Relaxed structures from a DFT study of an O vacancy near the interface of amorphous Al2O3 on amorphous InGaZnO4

They can include metastable forms and reference structures, such as a clean host or a free molecule. Learned potentials proposed many of the starting structures, and made any amorphous part.

A periodic cell (Al104Ga40In40O315Zn40, charge +2), relaxed in HSE06:
539
Lattice="11 11 0 -11 11 0 0 0 25.6374" pbc="T T T"
O -3.407 9.47 0.235
O 7.59 9.459 0.213
O 0.27 20.887 0.199
Ga -2.684 3.752 0.291
O 0.26 9.917 0.253
Ga -2.714 14.725 0.329
In 2.585 3.946 0.49
In 2.597 14.958 0.501
O -5.306 7.192 0.616
O 5.694 7.182 0.614
Zn -4.111 11.215 0.671
Zn 6.949 11.227 0.677
Zn -7.444 11.537 0.68
Zn 3.556 11.545 0.672
O -2.004 5.33 1.043
In -1.582 20.061 1.041
Ga -5.3 5.315 1.067
In -0.031 6.133 1.133
In -7.416 7.526 1.08
In 3.579 7.517 1.054
O 1.398 7.716 1.106
In -1.587 9.078 1.08
Ga -5.315 16.304 1.071
O -2.024 16.305 1.074
O 1.396 18.693 1.106
O -5.135 14.219 1.182
O 5.864 14.233 1.175
In -0.048 17.121 1.151
O 3.835 5.395 1.281
O 3.848 16.401 1.299
O -1.913 2.688 1.608
Zn -0.004 2.869 1.601
O -7.66 9.79 1.582
O 3.342 9.815 1.584
O -7.93 13.208 1.633
O 3.068 13.211 1.634
O -1.923 13.663 1.637
O 0.389 0.936 1.704
Zn -0.014 13.886 1.652
Zn -9.54 9.638 1.804
Zn 1.468 9.638 1.838
O 0.391 11.957 1.762
O 0.924 4.459 2.16
O 0.922 15.479 2.192
O -5.235 11.283 2.302
O 5.822 11.296 2.329
O -1.351 7.515 2.519
O 8.797 10.568 2.454
O -1.325 18.52 2.511
O -2.19 10.54 2.553
Ga -5.194 13.09 2.571
Ga 5.812 13.118 2.571
O -4.606 5.588 2.856
Zn -2.558 5.784 2.888
O -4.621 16.567 2.852
Zn -2.558 16.787 2.927
O -6.68 7.708 3.091
O 4.296 7.705 3.055
Ga -0.622 11.287 3.129
Ga 10.361 11.287 3.066
Ga -8.141 13.018 3.43
Ga 2.844 13.02 3.433
Zn -2.149 2.869 3.511
O 0.41 9.703 3.493
In -6.705 9.889 3.456
In 4.267 9.879 3.468
Zn -2.157 13.822 3.547
O 0.408 20.722 3.471
O 1.074 6.703 3.664
O 1.091 17.723 3.731
O -3.853 13.015 3.839
O 7.164 13.068 3.82
Ga 1.361 4.865 3.937
Ga -0.252 7.947 3.946
O -6.389 13.664 3.885
O 4.597 13.675 3.878
Ga -0.238 18.973 3.944
Zn -6 15.67 3.975
Zn 4.993 15.696 3.961
Ga 1.356 15.875 3.977
In 7.366 10.921 4.113
O -8.082 11.346 4.122
O 2.905 11.35 4.136
O -1.723 4.571 4.246
Zn 2.882 7.114 4.242
In -3.568 10.906 4.234
O 1.65 3.003 4.347
In 6.014 7.334 4.261
In -4.963 7.357 4.322
O -1.705 15.529 4.258
Zn 2.913 18.121 4.3
O -4.96 9.419 4.431
O 6.025 9.39 4.406
O 1.637 14.002 4.358
O -0.884 1.461 4.459
O 3.216 5.181 4.549
O -0.904 12.431 4.541
O 3.212 16.176 4.581
Zn -9.384 10.175 5.005
Zn 1.605 10.166 5.025
O -3.099 17.91 4.964
O -3.116 6.948 5.1
O -8.012 8.843 5.149
O 2.973 8.822 5.112
O 8.749 10.082 5.461
Ga -5.28 13.396 5.509
Ga 5.682 13.419 5.505
O -4.83 15.207 5.528
O 6.138 15.227 5.529
Zn 0.121 2.96 5.644
O -2.243 10.087 5.646
O -0.356 8.09 5.731
Zn 0.116 13.916 5.657
O -0.366 19.136 5.74
O 0.846 4.903 5.847
In -2.764 5.028 5.948
O 6.551 11.889 5.931
O 0.843 15.896 5.894
In -2.768 16.025 5.93
O -4.357 11.921 6.032
O -5.967 6.85 6.133
O 5.068 6.836 6.102
In 2.772 4.041 6.344
In 2.782 15.035 6.38
In 9.763 11.546 6.455
In -2.362 19.247 6.522
O -6.878 13.325 6.556
O 4.126 13.327 6.603
Zn 0.28 6.52 6.707
In -2.296 8.238 6.675
O -10.178 10.749 6.699
O 0.853 10.732 6.736
In -1.213 11.513 6.662
Zn 0.278 17.546 6.698
In 3.866 8.276 6.917
O -1.274 2.595 7.019
In -7.108 8.329 6.954
Zn -8.289 11.943 7.085
Zn 2.731 11.923 7.093
O -1.257 13.583 7.086
O 1.477 2.542 7.157
O 1.493 13.528 7.18
O -6.81 10.423 7.325
O 4.137 10.378 7.287
Zn 5.607 16.36 7.343
O -1.624 17.337 7.328
O -1.591 6.259 7.383
Zn -5.378 16.386 7.351
O 1.767 7.658 7.584
In 6.335 10.822 7.647
O 1.733 18.7 7.611
O -3.585 4.409 7.764
O 7.04 8.824 7.761
In -4.602 10.871 7.774
O -3.563 15.45 7.771
O -3.962 8.865 7.883
Ga 0.828 9.261 7.873
Ga 0.804 20.306 7.872
O 3.965 4.509 7.991
O 3.96 15.484 8.05
O 8.412 11.418 8.109
O -2.547 11.433 8.364
O -0.879 8.911 8.461
In 8.057 13.533 8.476
In -2.926 13.588 8.503
Ga -6.635 13.724 8.498
O -4.948 12.935 8.629
Ga 4.371 13.695 8.592
O -0.874 20.076 8.64
O 6.048 12.885 8.679
In 0.217 3.006 8.775
In 0.262 14.031 8.789
Zn -2.45 5.459 8.999
O 4.18 8.314 9.024
Zn -2.464 16.576 8.96
O -6.787 8.366 9.068
O 3.301 12.135 9.121
O -7.734 12.218 9.095
O -5.134 6.079 9.234
O 5.903 6.112 9.249
Ga 3.857 10.204 9.175
Ga -7.152 10.266 9.188
O 1.94 9.739 9.345
O -9.045 9.783 9.311
O -0.052 12.107 9.529
O -0.077 1.102 9.555
O -1.596 3.746 9.622
Zn 2.214 7.582 9.559
In -4.71 8.073 9.633
In 6.277 8.149 9.588
O -1.524 14.886 9.599
Zn 2.221 18.627 9.582
O 5.678 10.362 9.771
In 9.343 10.887 9.929
O 1.654 3.891 9.964
Ga -1.066 7.898 10.011
O -5.438 10.536 9.963
Zn -9.39 11.499 10.14
Zn 1.643 11.494 10.138
O 1.625 14.906 10.066
Ga -1.022 18.921 10.137
O -2.717 7.025 10.184
O -2.701 18.105 10.184
Ga 4.666 5.297 10.318
In -1.663 11.167 10.344
Ga 4.612 16.274 10.284
O 0.431 6.922 10.376
O -6.481 14.418 10.352
O 4.427 14.418 10.417
O 0.46 17.924 10.387
Zn 6.118 12.202 10.56
O 8.066 12.434 10.586
Zn -5.003 12.549 10.587
O -3.036 12.757 10.645
O 3.181 6.426 10.754
O 3.164 17.415 10.756
Ga 2.838 2.995 11.129
O -1.283 9.324 11.232
Ga 2.787 14.009 11.266
O -1.242 20.377 11.308
In 1.169 5.316 11.546
In -1.786 14.107 11.604
In 1.182 16.349 11.62
In -1.833 2.788 11.691
O -8.85 12.404 11.71
O -7.704 9.34 11.804
O 2.069 12.398 11.756
Zn -3.499 6.198 11.932
Ga -6.804 7.533 11.946
Ga 4.209 7.545 11.946
O 3.367 9.351 11.88
Zn -3.528 17.375 11.909
O 5.405 5.934 11.98
O -5.582 5.956 11.952
O 5.891 8.475 11.956
O -5.157 8.565 11.98
Zn -6.066 10.404 12.001
O -0.084 3.682 12.167
O 5.244 12.201 12.256
O -5.869 12.303 12.295
O 0.025 14.529 12.331
O -2.887 4.466 12.387
Zn 4.994 10.315 12.43
O -2.895 15.647 12.388
O 2.802 4.23 12.458
O -1.046 11.938 12.486
O 2.779 15.247 12.613
O -0.862 1.123 12.839
Ga -1.176 8.709 12.981
Ga 0.963 1.274 13.099
O -2.745 7.687 13.127
Ga 0.767 12.231 13.056
Ga -1.208 19.916 13.098
O -2.714 18.751 13.204
Ga -8.728 9.107 13.346
Ga 2.261 9.103 13.35
Zn 4.17 5.093 13.389
O 0.572 8.165 13.384
Zn 4.39 15.901 13.369
O 3.317 7.305 13.526
O 0.387 16.641 13.549
O 3.28 18.364 13.493
O 0.531 19.27 13.489
O 0.642 5.529 13.662
Ga -4.301 8.499 13.71
Ga 5.936 13.026 13.707
Ga -5.275 13.218 13.726
O -3.414 13.284 13.688
Ga 6.68 8.413 13.775
O 7.781 13.168 13.822
Al 0.006 3.939 13.916
O -9.48 10.747 13.945
O 1.454 10.723 13.913
O 5.875 14.835 14.025
Al -3.234 15.113 14.012
Al -3.225 4.034 14.061
O 6.23 10.153 14.088
O -4.343 10.332 14.079
In -2.372 11.583 14.141
Al 0.102 14.972 14.11
O -5.183 15.056 14.114
O 1.028 2.586 14.36
O -1.449 9.792 14.439
O 0.72 13.326 14.482
O 9.478 9.903 14.594
Al 0.657 6.902 14.656
Al 0.608 17.917 14.675
O -1.52 3.822 14.841
In 9.301 12.034 14.809
O -1.597 14.765 14.786
O -3.512 5.569 15.017
O -7.866 9.248 15.107
O 3.047 9.213 15.114
O -3.448 16.508 15.142
O 5.763 7.499 15.208
O -5.228 7.687 15.165
Al -7.319 7.528 15.285
O 4.188 16.715 15.322
O 4.069 5.668 15.368
Al 3.634 7.485 15.356
O 5.33 12.424 15.394
O -5.715 12.495 15.394
O -0.812 7.189 15.565
Al -5.199 16.446 15.593
Al -9.07 10.41 15.678
Al 1.894 10.466 15.66
Al 6.199 10.899 15.684
Al -4.806 10.993 15.681
O 2.023 17.782 15.679
O -0.803 18.17 15.711
Al -5.126 5.652 15.811
O 1.96 6.753 15.778
O 0.841 15.37 15.834
O 3.049 3.375 15.89
O 3.116 14.372 15.863
Al -1.143 8.933 15.961
Al 2.539 16.068 16.018
Al -1.173 19.933 16.038
Al 1.385 2.495 16.133
Al 2.446 5.028 16.148
Al -2.383 6.476 16.088
Al 1.385 13.616 16.138
O 7.835 11.268 16.232
O -3.142 11.395 16.18
Al -2.385 17.466 16.223
O -0.466 1.853 16.434
O 0.693 4.242 16.373
O 8.181 8.235 16.401
O -2.773 8.277 16.352
O 0.425 9.669 16.4
O -8.767 11.964 16.354
O 2.091 12.026 16.413
Al 4.639 13.739 16.432
O 0.453 20.627 16.405
Al -6.467 13.728 16.51
Al -1.518 14.49 16.507
Al -1.137 3.557 16.678
O 5.53 9.697 16.768
O -5.453 9.791 16.753
O -5.311 15.075 16.823
O 5.778 15.091 16.795
Al 6.473 8.133 16.904
Al -4.469 8.246 16.883
O -0.403 13.292 16.992
O -2.073 5.103 17.194
O 8.092 13.749 17.24
O -4.294 6.424 17.3
O 3.996 7.648 17.299
O -6.958 7.687 17.281
O -3.012 13.829 17.336
O -2.006 16.023 17.322
O -4.193 17.31 17.41
Al -3.679 4.25 17.636
O -8.281 10.096 17.731
O 2.746 10.159 17.676
Al -3.814 15.394 17.691
Al -6.763 9.338 17.841
Al -3.078 12.132 17.791
Al 7.919 12.1 17.784
O 2.65 16.259 17.825
O 2.588 5.201 17.907
Al 4.206 9.301 17.852
O 4.307 12.909 17.943
O -6.73 12.858 17.985
O 1.527 2.517 18.127
Al 1 9.559 18.104
Al 0.986 20.51 18.115
Al -8.408 11.992 18.202
Al 2.667 12.041 18.178
O 1.595 13.697 18.209
Al 2.857 17.907 18.337
Al 2.772 6.864 18.358
O -0.71 3.472 18.539
Al 1.127 4.299 18.54
O 1.364 18.799 18.483
O 1.41 7.93 18.568
O -4.494 11.515 18.643
O 6.486 11.505 18.645
Al -0.013 12.702 18.633
O -0.755 20.012 18.634
Al -0.114 1.768 18.72
O -4.257 8.51 18.676
O 6.697 8.472 18.696
O -0.746 9.107 18.663
O -1.639 11.826 18.777
O 9.343 11.754 18.759
Al 1.483 15.367 18.767
O 0.112 5.743 18.868
O -10.133 11.154 18.861
O 0.937 11.206 18.854
O 0.045 16.403 18.856
Al -3.783 6.793 19.105
Al -1.533 5.04 19.217
Al -3.806 17.83 19.183
Al -0.245 18.326 19.235
O -3.527 4.734 19.322
O -2.051 6.833 19.298
Al -0.288 7.427 19.289
Al -1.679 16.114 19.334
O -2.037 17.846 19.34
O -3.518 15.719 19.408
Al -5.894 12.467 19.515
Al 5.138 12.491 19.491
O -6.425 9.333 19.63
O 4.545 9.346 19.636
Al 9.508 10.248 19.67
Al -1.5 10.308 19.697
Al -4.598 9.956 19.8
Al 6.377 9.953 19.793
O -7.68 11.816 19.939
O 3.345 11.881 19.917
O 3.482 6.74 19.973
O 3.475 17.749 19.989
O 1.848 4.251 20.322
O -5.031 6.385 20.312
O 5.957 6.375 20.363
O 0.427 12.992 20.41
O 0.441 1.867 20.499
O 8.003 10.117 20.486
O -2.992 10.175 20.516
O -5.029 13.791 20.46
O 6.003 13.794 20.455
O 1.98 15.294 20.468
Al -6.101 7.767 20.75
Al -10.019 11.151 20.744
Al 0.992 11.229 20.741
Al 4.845 7.756 20.761
O -8.962 9.671 20.818
Al -4.885 15.61 20.839
Al 6.194 15.622 20.785
O -1.228 4.725 20.947
O 2.047 9.773 20.864
O -5.405 11.332 20.889
O 5.587 11.341 20.887
O -1.23 15.594 20.949
O 0.2 18.301 20.936
Al 2.931 5.46 21.047
O 0.112 7.474 21.016
Al -7.267 10.381 20.977
Al 3.755 10.441 20.974
O -0.552 10.45 21.121
O -0.557 21.333 21.11
Al 3.042 16.531 21.191
O -4.757 8.772 21.443
O 6.21 8.766 21.442
Al 1.298 3.009 21.456
Al 1.336 13.978 21.518
O 4.359 4.554 21.64
O 4.449 15.578 21.676
Al 0.07 5.778 21.817
Al 1.659 8.182 21.783
Al -4.402 12.651 21.823
Al 6.621 12.656 21.82
Al 1.673 19.13 21.786
Al 0.123 16.704 21.871
O -7.341 8.296 21.997
O 3.618 8.302 22.001
Al -3.389 9.621 22.146
Al 7.597 9.604 22.129
O 1.84 6.295 22.155
O 8.276 13.344 22.243
O -3.791 4.864 22.3
O -2.747 13.336 22.256
O -3.827 15.845 22.321
O 1.888 17.295 22.27
Al -2.111 4.204 22.397
Al -2.156 15.171 22.421
O -9.968 11.381 22.549
O 1.016 11.573 22.518
O -8.327 13.445 22.501
O 2.737 13.466 22.517
O 0.447 3.985 22.625
O 0.479 14.978 22.658
O -7.129 10.923 22.757
O 3.878 10.943 22.768
Al -0.386 10.275 22.894
Al -6.871 14.346 22.919
Al 4.192 14.361 22.934
Al -0.393 21.208 22.889
O -1.921 9.084 22.989
O -3.991 11.108 23.014
O 7.012 11.097 22.994
O -1.22 16.92 23.048
O -1.945 20.046 22.985
O -1.197 5.943 23.096
O -5.402 13.378 23.124
O 5.635 13.372 23.138
O 0.784 8.91 23.278
Al -8.524 11.844 23.312
Al 2.492 11.867 23.326
O 0.739 19.786 23.254
O -5.95 6.476 23.547
O 5.032 6.472 23.547
Al -6.83 7.943 23.637
Al 4.154 7.94 23.625
Al -4.41 5.771 23.703
Al -5.641 10.852 23.727
Al 5.373 10.851 23.734
Al -4.438 16.76 23.723
Al -1.705 7.467 23.763
Al -1.716 18.436 23.758
Al -2.309 12.707 23.873
Al 8.715 12.721 23.859
O -1.675 3.539 24.189
O -3.406 7.174 24.184
O -5.608 9.147 24.239
O 5.385 9.139 24.231
O -0.996 11.535 24.181
O 9.999 11.518 24.165
O -1.683 14.531 24.195
O -3.412 18.145 24.191
Al 0.111 3.923 24.318
Al 0.099 14.901 24.352
O -6.938 14.472 24.68
O 4.086 14.476 24.693
O 2.837 8.067 24.754
O 2.847 19.064 24.758
Al 1.048 8.416 25.013
O -8.846 11.528 24.969
O 2.138 11.525 24.97
Al 5.738 13.642 25.034
Al -5.285 13.652 25.026
Al 1.051 19.363 25
O -4.302 4.619 25.092
O -4.324 15.601 25.098
O 1.014 5.12 25.208
O -0.718 7.677 25.222
Al -4.424 8.228 25.191
Al 6.568 8.219 25.181
O -5.803 11.818 25.215
O 5.212 11.812 25.229
O -3.495 12.96 25.182
O 7.521 12.955 25.174
O 1.002 16.112 25.222
O -0.73 18.63 25.22
O 0.574 2.553 25.314
O 0.566 13.553 25.36
Al 0.442 0.727 25.479
Al 0.439 11.739 25.53
